Relaxed structures from a DFT study of O at the coincidence interface of Ru(0001) with O-terminated α-quartz SiO2(0001)

They can include metastable forms and reference structures, such as a clean host or a free molecule. Learned potentials proposed many of the starting structures, and made any amorphous part.

A slab (O49Ru91Si20), relaxed in r2SCAN with the first 25 atoms held:
160
Lattice="9.4652 2.342 0 -6.7608 7.0261 0 0 0 37.14" pbc="T T F"
Si 2.09 1.326 15.209
Si 6.592 3.058 15.228
Si 3.557 6.033 15.206
Si -1.089 5.077 15.303
O 6.552 4.449 16.041
O 3.452 4.636 15.992
O 1.813 2.608 16.143
O -4.709 7.048 16.205
O 6.249 1.89 16.342
O -1.665 6.231 16.326
O 3.222 7.204 16.305
O -0.812 3.856 16.372
Ru -3.401 7.061 17.901
Ru -0.624 2.4 18.028
Ru 2.076 2.408 18.04
Ru 4.856 2.367 17.996
Ru -1.95 4.682 17.99
Ru 0.694 4.678 18.018
Ru 3.458 4.68 17.973
Ru 6.185 4.686 17.969
Ru 2.101 7.044 17.993
Ru -5.979 7.071 17.987
Ru -0.599 7.055 17.959
Ru 4.692 7.06 17.988
Ru 7.449 2.318 18.052
O -0.955 1.629 6.38
O 4.05 1.994 6.512
O 0.653 4.522 6.515
O 1.158 5.851 6.567
O -4.183 4.721 6.663
O -1.859 8.017 6.651
O -1.487 2.76 7.381
O -4.638 5.952 7.579
O 2.71 3.782 7.864
Si -0.756 1.429 7.977
Si 1.58 4.991 7.963
Si 3.798 2.637 8.076
Si -3.705 4.776 8.213
O 0.682 1.513 8.642
O -2.207 5.117 8.636
O 5.234 3.071 8.656
O 2.484 6.149 8.735
O 7.835 2.714 8.789
O 3.247 1.463 9.036
O 0.401 4.75 9.092
O 5.087 6.13 9.302
Si 6.456 2.635 9.621
Si -1.065 4.77 9.734
Si 1.819 1.332 9.768
Si 3.572 5.947 9.888
O -0.395 8.159 10.188
O -1.388 3.304 10.356
O -4.996 6.924 10.489
O 3.378 4.479 10.558
O 1.65 2.488 10.881
O 6.519 3.623 10.9
O -1.238 5.835 10.95
O 3.364 6.995 11.097
Si -2.196 2.554 11.538
Si -0.79 7.289 11.484
Si 2.407 3.716 11.6
Si -5.564 6.032 11.712
O -3.305 3.49 12.24
O 1.281 4.669 12.253
O -1.984 8.047 12.27
O 2.624 9.078 12.401
O 0.426 7.105 12.549
O -1.139 2.103 12.675
O 3.333 3.181 12.792
O -4.364 5.798 12.785
Si 1.153 5.881 13.313
Si -0.422 0.886 13.445
Si 4.338 2.094 13.392
Si -3.565 4.543 13.433
O 2.597 6.258 13.915
O 0.992 1.359 14.044
O 5.592 2.923 13.98
O -2.139 4.916 14.098
O 3.578 1.315 14.579
O 0.309 5.459 14.631
O 5.04 6.267 14.635
O 8.086 2.748 14.658
Ru -0.61 0.801 20.037
Ru 2.095 0.801 20.029
Ru -1.985 3.145 20.042
Ru 3.448 3.147 20.046
Ru -3.328 5.505 20.004
Ru -0.628 5.506 20.025
Ru 2.084 5.487 20.018
Ru 4.794 5.492 20.02
Ru -1.967 7.825 20.02
Ru 3.419 7.838 20.049
Ru 0.734 3.143 20.063
Ru 6.14 3.169 20.056
Ru 0.732 7.831 20.069
Ru -0.624 2.37 22.185
Ru 2.092 2.371 22.174
Ru 4.784 2.37 22.171
Ru 7.498 2.381 22.186
Ru -1.984 4.718 22.159
Ru 0.738 4.718 22.169
Ru 3.438 4.716 22.176
Ru 6.129 4.725 22.176
Ru 2.083 7.048 22.174
Ru -6.029 7.063 22.179
Ru -3.32 7.057 22.165
Ru -0.623 7.057 22.17
Ru 4.79 7.054 22.167
Ru -0.618 0.812 24.32
Ru 2.087 0.81 24.323
Ru -1.971 3.155 24.32
Ru 0.731 3.155 24.322
Ru 3.437 3.156 24.319
Ru 6.139 3.153 24.324
Ru -3.326 5.498 24.316
Ru -0.622 5.495 24.313
Ru 2.084 5.495 24.32
Ru 4.787 5.499 24.319
Ru -1.973 7.836 24.321
Ru 0.731 7.838 24.319
Ru 3.437 7.836 24.323
Ru -0.621 2.375 26.456
Ru 2.084 2.374 26.454
Ru 4.789 2.374 26.454
Ru 7.493 2.373 26.457
Ru -1.972 4.717 26.451
Ru 0.73 4.716 26.451
Ru 3.437 4.716 26.457
Ru 6.141 4.717 26.451
Ru -6.028 7.058 26.455
Ru -3.323 7.057 26.453
Ru -0.62 7.057 26.451
Ru 2.085 7.058 26.451
Ru 4.788 7.059 26.453
Ru -0.619 0.812 28.589
Ru 2.085 0.813 28.59
Ru -1.972 3.155 28.59
Ru 0.734 3.155 28.591
Ru 3.437 3.154 28.59
Ru 6.141 3.156 28.591
Ru -3.323 5.497 28.591
Ru -0.62 5.497 28.59
Ru 2.084 5.497 28.589
Ru 4.79 5.496 28.589
Ru -1.971 7.838 28.591
Ru 0.733 7.838 28.59
Ru 3.437 7.838 28.591
Ru -0.621 2.376 30.637
Ru 2.084 2.377 30.638
Ru 4.789 2.376 30.637
Ru 7.494 2.375 30.638
Ru -1.971 4.718 30.637
Ru 0.733 4.714 30.637
Ru 3.437 4.718 30.639
Ru 6.141 4.715 30.637
Ru -6.028 7.06 30.638
Ru -3.323 7.059 30.637
Ru -0.621 7.06 30.637
Ru 2.088 7.06 30.637
Ru 4.787 7.059 30.638

A slab (O49Ru91Si20), relaxed in r2SCAN with the first 25 atoms held:
160
Lattice="9.4652 2.342 0 -6.7608 7.0261 0 0 0 37.14" pbc="T T F"
Si 2.09 1.326 15.209
Si 6.592 3.058 15.228
Si 3.557 6.033 15.206
Si -1.089 5.077 15.303
O 6.552 4.449 16.041
O 3.452 4.636 15.992
O 1.813 2.608 16.143
O -4.709 7.048 16.205
O 6.249 1.89 16.342
O -1.665 6.231 16.326
O 3.222 7.204 16.305
O -0.812 3.856 16.372
Ru -3.401 7.061 17.901
Ru -0.624 2.4 18.028
Ru 2.076 2.408 18.04
Ru 4.856 2.367 17.996
Ru -1.95 4.682 17.99
Ru 0.694 4.678 18.018
Ru 3.458 4.68 17.973
Ru 6.185 4.686 17.969
Ru 2.101 7.044 17.993
Ru -5.979 7.071 17.987
Ru -0.599 7.055 17.959
Ru 4.692 7.06 17.988
Ru 7.449 2.318 18.052
O 0.313 0.228 6.38
O -0.581 1.197 6.372
O -3.678 3.926 6.39
O 3.487 2.719 6.526
O 0.652 5.763 6.613
O -4.189 5.077 7.057
O 0.192 7.084 7.377
O 3.021 3.874 7.54
O -2.05 2.721 7.928
Si -0.957 1.57 8.001
Si -3.202 3.945 8.016
Si 3.815 2.569 8.109
Si 1.064 5.958 8.172
O 7.897 2.597 8.706
O 5.297 2.697 8.66
O 2.539 6.318 8.66
O 0.434 1.866 8.753
O -2.302 5.086 8.777
O 3.028 1.506 9.004
O 5.124 5.742 9.072
O 0.313 5.085 9.304
Si 6.576 2.513 9.617
Si 3.666 5.864 9.733
Si 1.609 1.445 9.776
Si -1.185 4.899 9.914
O -0.161 8.087 10.315
O 3.241 4.42 10.358
O -5.252 7.001 10.42
O -1.305 3.434 10.581
O 6.583 3.643 10.774
O 1.601 2.495 11.003
O 3.594 6.893 10.979
O -1.435 5.968 11.105
Si -2.163 2.505 11.572
Si 2.355 3.793 11.565
Si -5.531 5.978 11.635
Si -0.827 7.37 11.6
O 4.752 1.266 12.186
O 1.26 4.811 12.177
O 6.161 5.702 12.323
O 2.659 8.866 12.478
O -1.123 1.917 12.649
O -4.264 5.779 12.649
O 3.324 3.389 12.787
O 0.293 7.149 12.751
Si 4.294 2.255 13.373
Si -3.547 4.53 13.407
Si 1.129 5.907 13.357
Si -0.407 0.731 13.456
O 2.588 6.263 13.923
O 5.573 3.01 13.993
O 0.98 1.277 14.056
O -2.123 4.918 14.083
O 3.552 1.397 14.52
O 5.026 6.337 14.629
O 8.072 2.665 14.673
O 0.344 5.38 14.667
Ru -0.61 0.801 20.036
Ru 2.095 0.801 20.029
Ru -1.986 3.145 20.041
Ru 3.448 3.147 20.047
Ru -3.328 5.505 20.005
Ru -0.628 5.506 20.025
Ru 2.084 5.487 20.018
Ru 4.794 5.493 20.02
Ru -1.967 7.826 20.02
Ru 3.419 7.838 20.049
Ru 0.734 3.144 20.063
Ru 6.14 3.169 20.056
Ru 0.732 7.831 20.069
Ru -0.624 2.371 22.184
Ru 2.092 2.371 22.174
Ru 4.784 2.37 22.171
Ru 7.498 2.381 22.186
Ru -1.985 4.718 22.159
Ru 0.738 4.719 22.169
Ru 3.438 4.716 22.176
Ru 6.129 4.725 22.176
Ru 2.083 7.048 22.174
Ru -6.029 7.063 22.179
Ru -3.32 7.057 22.165
Ru -0.624 7.057 22.17
Ru 4.79 7.055 22.167
Ru -0.618 0.813 24.32
Ru 2.087 0.81 24.323
Ru -1.971 3.155 24.32
Ru 0.731 3.155 24.322
Ru 3.437 3.156 24.319
Ru 6.139 3.154 24.324
Ru -3.326 5.498 24.316
Ru -0.622 5.495 24.313
Ru 2.084 5.495 24.32
Ru 4.787 5.499 24.319
Ru -1.973 7.837 24.321
Ru 0.731 7.838 24.319
Ru 3.437 7.836 24.323
Ru -0.621 2.375 26.456
Ru 2.084 2.374 26.454
Ru 4.789 2.374 26.453
Ru 7.493 2.373 26.457
Ru -1.972 4.717 26.451
Ru 0.73 4.716 26.451
Ru 3.437 4.716 26.457
Ru 6.141 4.717 26.451
Ru -6.028 7.059 26.455
Ru -3.324 7.057 26.453
Ru -0.62 7.057 26.451
Ru 2.085 7.059 26.451
Ru 4.788 7.059 26.453
Ru -0.619 0.812 28.589
Ru 2.085 0.813 28.59
Ru -1.972 3.155 28.59
Ru 0.733 3.155 28.591
Ru 3.436 3.154 28.59
Ru 6.141 3.156 28.59
Ru -3.323 5.497 28.591
Ru -0.62 5.497 28.59
Ru 2.084 5.497 28.589
Ru 4.79 5.497 28.589
Ru -1.971 7.838 28.591
Ru 0.733 7.838 28.59
Ru 3.437 7.839 28.591
Ru -0.621 2.376 30.637
Ru 2.084 2.377 30.638
Ru 4.789 2.376 30.637
Ru 7.493 2.375 30.637
Ru -1.971 4.719 30.637
Ru 0.733 4.714 30.637
Ru 3.437 4.718 30.639
Ru 6.141 4.715 30.637
Ru -6.029 7.06 30.637
Ru -3.323 7.059 30.637
Ru -0.621 7.06 30.637
Ru 2.088 7.06 30.637
Ru 4.787 7.059 30.638

A slab (O49Ru91Si20), relaxed in r2SCAN with the first 25 atoms held:
160
Lattice="9.4652 2.342 0 -6.7608 7.0261 0 0 0 37.14" pbc="T T F"
Si 2.09 1.326 15.209
Si 6.592 3.058 15.228
Si 3.557 6.033 15.206
Si -1.089 5.077 15.303
O 6.552 4.449 16.041
O 3.452 4.636 15.992
O 1.813 2.608 16.143
O -4.709 7.048 16.205
O 6.249 1.89 16.342
O -1.665 6.231 16.326
O 3.222 7.204 16.305
O -0.812 3.856 16.372
Ru -3.401 7.061 17.901
Ru -0.624 2.4 18.028
Ru 2.076 2.408 18.04
Ru 4.856 2.367 17.996
Ru -1.95 4.682 17.99
Ru 0.694 4.678 18.018
Ru 3.458 4.68 17.973
Ru 6.185 4.686 17.969
Ru 2.101 7.044 17.993
Ru -5.979 7.071 17.987
Ru -0.599 7.055 17.959
Ru 4.692 7.06 17.988
Ru 7.449 2.318 18.052
O -1.407 2.1 6.113
O -0.592 0.893 6.331
O 0.575 6.056 6.546
O 3.574 2.651 6.606
O -4.227 4.95 6.594
O -1.432 2.62 7.5
O -0.015 7.235 7.478
O 3.112 3.798 7.639
O -4.831 6.056 7.603
Si -0.542 1.278 7.937
Si 0.882 6.051 8.134
Si 4.052 2.573 8.152
Si -3.885 4.862 8.173
O 0.889 1.57 8.576
O 5.569 2.832 8.566
O -2.444 5.223 8.745
O 2.322 6.386 8.733
O 8.16 2.658 8.979
O 0.16 5.011 9.134
O 4.911 6.081 9.121
O 3.428 1.511 9.193
Si 6.709 2.528 9.665
Si 1.926 1.335 9.779
Si -1.295 4.875 9.821
Si 3.447 5.974 9.808
O -0.184 8.061 10.265
O -1.461 3.369 10.373
O 3.201 4.479 10.373
O -4.964 6.9 10.449
O 1.651 2.441 10.929
O 6.57 3.578 10.89
O -1.421 5.906 11.066
O 3.38 6.97 11.074
Si -2.198 2.534 11.549
Si 2.359 3.744 11.555
Si -0.812 7.318 11.56
Si -5.545 6.018 11.681
O 4.778 1.184 12.206
O 1.244 4.712 12.206
O 6.138 5.772 12.267
O 2.644 9.067 12.371
O -1.102 2.099 12.648
O 3.363 3.329 12.735
O -4.344 5.774 12.748
O 0.349 7.098 12.666
Si 1.143 5.865 13.341
Si -0.415 0.868 13.428
Si 4.317 2.205 13.367
Si -3.559 4.528 13.432
O 2.6 6.245 13.904
O 0.986 1.339 14.046
O 5.574 2.988 13.989
O -2.127 4.917 14.081
O 3.55 1.374 14.513
O 8.067 2.727 14.617
O 5.04 6.288 14.643
O 0.336 5.395 14.655
Ru -0.61 0.801 20.035
Ru 2.095 0.8 20.028
Ru -1.985 3.145 20.041
Ru 3.448 3.147 20.046
Ru -3.328 5.505 20.004
Ru -0.628 5.506 20.025
Ru 2.084 5.486 20.018
Ru 4.794 5.492 20.019
Ru -1.967 7.825 20.02
Ru 3.419 7.838 20.049
Ru 0.734 3.143 20.063
Ru 6.14 3.169 20.056
Ru 0.732 7.831 20.069
Ru -0.624 2.37 22.184
Ru 2.092 2.37 22.173
Ru 4.784 2.37 22.17
Ru 7.498 2.381 22.185
Ru -1.984 4.718 22.159
Ru 0.738 4.718 22.168
Ru 3.438 4.715 22.175
Ru 6.129 4.724 22.175
Ru 2.083 7.047 22.173
Ru -6.028 7.063 22.179
Ru -3.32 7.057 22.165
Ru -0.623 7.057 22.17
Ru 4.79 7.054 22.167
Ru -0.618 0.812 24.319
Ru 2.087 0.809 24.323
Ru -1.971 3.155 24.319
Ru 0.731 3.155 24.322
Ru 3.437 3.155 24.319
Ru 6.139 3.153 24.324
Ru -3.326 5.498 24.316
Ru -0.622 5.495 24.313
Ru 2.084 5.495 24.32
Ru 4.787 5.499 24.319
Ru -1.973 7.836 24.32
Ru 0.731 7.838 24.319
Ru 3.437 7.836 24.322
Ru -0.621 2.374 26.456
Ru 2.085 2.374 26.453
Ru 4.789 2.373 26.453
Ru 7.493 2.372 26.456
Ru -1.972 4.716 26.451
Ru 0.731 4.716 26.451
Ru 3.437 4.716 26.457
Ru 6.141 4.717 26.451
Ru -6.027 7.058 26.455
Ru -3.323 7.057 26.453
Ru -0.62 7.057 26.451
Ru 2.085 7.058 26.451
Ru 4.788 7.058 26.453
Ru -0.619 0.812 28.589
Ru 2.085 0.813 28.59
Ru -1.972 3.155 28.589
Ru 0.734 3.155 28.59
Ru 3.437 3.154 28.589
Ru 6.141 3.156 28.59
Ru -3.323 5.496 28.591
Ru -0.62 5.496 28.59
Ru 2.084 5.497 28.589
Ru 4.79 5.496 28.589
Ru -1.971 7.838 28.591
Ru 0.733 7.838 28.589
Ru 3.437 7.838 28.591
Ru -0.621 2.376 30.637
Ru 2.084 2.376 30.638
Ru 4.79 2.375 30.637
Ru 7.494 2.375 30.637
Ru -1.97 4.718 30.637
Ru 0.733 4.714 30.637
Ru 3.437 4.718 30.638
Ru 6.141 4.715 30.637
Ru -6.028 7.059 30.637
Ru -3.323 7.058 30.636
Ru -0.621 7.06 30.636
Ru 2.088 7.06 30.636
Ru 4.787 7.059 30.638

A slab (O49Ru91Si20), relaxed in r2SCAN with the first 25 atoms held:
160
Lattice="9.4652 2.342 0 -6.7608 7.0261 0 0 0 37.14" pbc="T T F"
Si 2.09 1.326 15.209
Si 6.592 3.058 15.228
Si 3.557 6.033 15.206
Si -1.089 5.077 15.303
O 6.552 4.449 16.041
O 3.452 4.636 15.992
O 1.813 2.608 16.143
O -4.709 7.048 16.205
O 6.249 1.89 16.342
O -1.665 6.231 16.326
O 3.222 7.204 16.305
O -0.812 3.856 16.372
Ru -3.401 7.061 17.901
Ru -0.624 2.4 18.028
Ru 2.076 2.408 18.04
Ru 4.856 2.367 17.996
Ru -1.95 4.682 17.99
Ru 0.694 4.678 18.018
Ru 3.458 4.68 17.973
Ru 6.185 4.686 17.969
Ru 2.101 7.044 17.993
Ru -5.979 7.071 17.987
Ru -0.599 7.055 17.959
Ru 4.692 7.06 17.988
Ru 7.449 2.318 18.052
O 3.133 3.111 6.226
O -1.016 1.614 6.499
O 4.001 1.949 6.473
O -4.177 4.893 6.558
O 0.525 6.131 6.579
O -4.796 6.014 7.543
O -0.058 7.289 7.539
O -1.474 2.719 7.58
O 3.149 3.707 7.582
Si -0.6 1.428 8.052
Si 4.109 2.427 8.052
Si -3.865 4.823 8.142
Si 0.857 6.1 8.163
O 0.905 1.581 8.548
O 5.557 2.823 8.595
O 2.314 6.417 8.726
O -2.443 5.198 8.755
O 8.159 2.692 9.012
O 4.901 6.064 9.096
O 3.434 1.481 9.175
O 0.163 5.032 9.151
Si 6.702 2.539 9.687
Si 1.935 1.326 9.762
Si -1.294 4.875 9.834
Si 3.441 5.976 9.791
O 3.175 4.479 10.338
O -0.166 8.067 10.284
O -1.44 3.37 10.4
O -4.982 6.893 10.431
O 1.66 2.429 10.916
O 6.558 3.591 10.909
O -1.429 5.914 11.07
O 3.389 6.96 11.07
Si 2.36 3.741 11.534
Si -2.198 2.54 11.567
Si -0.808 7.319 11.569
Si -5.55 6.016 11.672
O 4.784 1.185 12.212
O 1.244 4.701 12.2
O 6.138 5.785 12.272
O 2.638 9.065 12.364
O -1.107 2.098 12.666
O 3.375 3.336 12.71
O -4.35 5.783 12.743
O 0.351 7.087 12.673
Si 1.146 5.85 13.34
Si -0.416 0.859 13.431
Si 4.317 2.215 13.363
Si -3.563 4.542 13.434
O 2.601 6.235 13.902
O 0.984 1.33 14.048
O 5.572 2.997 13.99
O -2.13 4.93 14.082
O 3.547 1.386 14.508
O 8.066 2.716 14.619
O 5.039 6.298 14.645
O 0.339 5.381 14.654
Ru -0.61 0.801 20.035
Ru 2.095 0.801 20.029
Ru -1.985 3.145 20.041
Ru 3.448 3.147 20.046
Ru -3.328 5.505 20.004
Ru -0.628 5.506 20.025
Ru 2.084 5.486 20.018
Ru 4.794 5.492 20.019
Ru -1.967 7.825 20.02
Ru 3.419 7.838 20.049
Ru 0.734 3.143 20.063
Ru 6.14 3.169 20.056
Ru 0.732 7.831 20.069
Ru -0.624 2.37 22.184
Ru 2.092 2.37 22.173
Ru 4.784 2.37 22.171
Ru 7.498 2.381 22.185
Ru -1.984 4.718 22.159
Ru 0.739 4.718 22.168
Ru 3.438 4.715 22.175
Ru 6.129 4.725 22.176
Ru 2.083 7.047 22.173
Ru -6.028 7.063 22.179
Ru -3.32 7.057 22.165
Ru -0.623 7.057 22.17
Ru 4.791 7.054 22.167
Ru -0.618 0.812 24.319
Ru 2.087 0.81 24.323
Ru -1.971 3.155 24.319
Ru 0.731 3.155 24.322
Ru 3.437 3.155 24.319
Ru 6.139 3.153 24.324
Ru -3.326 5.498 24.316
Ru -0.622 5.495 24.313
Ru 2.085 5.495 24.32
Ru 4.787 5.499 24.319
Ru -1.973 7.836 24.32
Ru 0.731 7.838 24.319
Ru 3.437 7.836 24.323
Ru -0.62 2.374 26.456
Ru 2.085 2.374 26.454
Ru 4.79 2.373 26.453
Ru 7.493 2.373 26.456
Ru -1.971 4.716 26.451
Ru 0.731 4.716 26.451
Ru 3.437 4.716 26.457
Ru 6.141 4.717 26.451
Ru -6.027 7.058 26.455
Ru -3.323 7.057 26.453
Ru -0.62 7.057 26.451
Ru 2.085 7.058 26.451
Ru 4.788 7.058 26.453
Ru -0.619 0.812 28.589
Ru 2.086 0.813 28.59
Ru -1.972 3.155 28.589
Ru 0.734 3.155 28.59
Ru 3.437 3.154 28.59
Ru 6.141 3.156 28.59
Ru -3.323 5.497 28.591
Ru -0.62 5.496 28.59
Ru 2.085 5.497 28.589
Ru 4.79 5.496 28.589
Ru -1.971 7.838 28.591
Ru 0.733 7.838 28.59
Ru 3.437 7.838 28.591
Ru -0.62 2.376 30.637
Ru 2.085 2.377 30.638
Ru 4.79 2.375 30.637
Ru 7.494 2.375 30.637
Ru -1.97 4.718 30.637
Ru 0.733 4.714 30.637
Ru 3.437 4.718 30.638
Ru 6.141 4.715 30.637
Ru -6.028 7.059 30.637
Ru -3.323 7.058 30.637
Ru -0.621 7.06 30.636
Ru 2.088 7.06 30.636
Ru 4.787 7.059 30.638
